Relaxed point defects in La2Ni2O5 (C2/c)

Each is one defect in a periodic cell, named by the atoms that it adds and removes. Nearby atoms may have rearranged, and its site needn't be the most stable one. Unless it was free, the lattice is the bulk crystal's, which may come from another functional.

One interstitial O atom (La4Ni4O11), relaxed in r2SCAN+U with the lattice free:
19
Lattice="0.0015 7.7801 0.0008 -3.8807 -11.6681 -0.1222 7.5241 23.3307 7.966" pbc="T T T"
O -1.866 -3.761 0.28
O -0.187 2.004 0.335
O -0.314 -0.371 1.857
La 1.766 5.936 1.922
La 1.761 9.753 1.923
O -0.285 2 3.385
O 1.922 7.907 3.456
Ni -0.128 -0.033 3.771
O 0.052 5.695 4.004
Ni 3.721 15.483 3.972
O 1.71 11.42 4.065
La 1.84 9.587 5.791
La 1.781 13.392 5.788
O 3.284 15.233 5.835
O 3.905 19.732 5.855
O 3.823 17.362 7.58
O 5.485 23.091 7.629
Ni 3.605 15.481 7.722
Ni 3.632 11.633 7.803
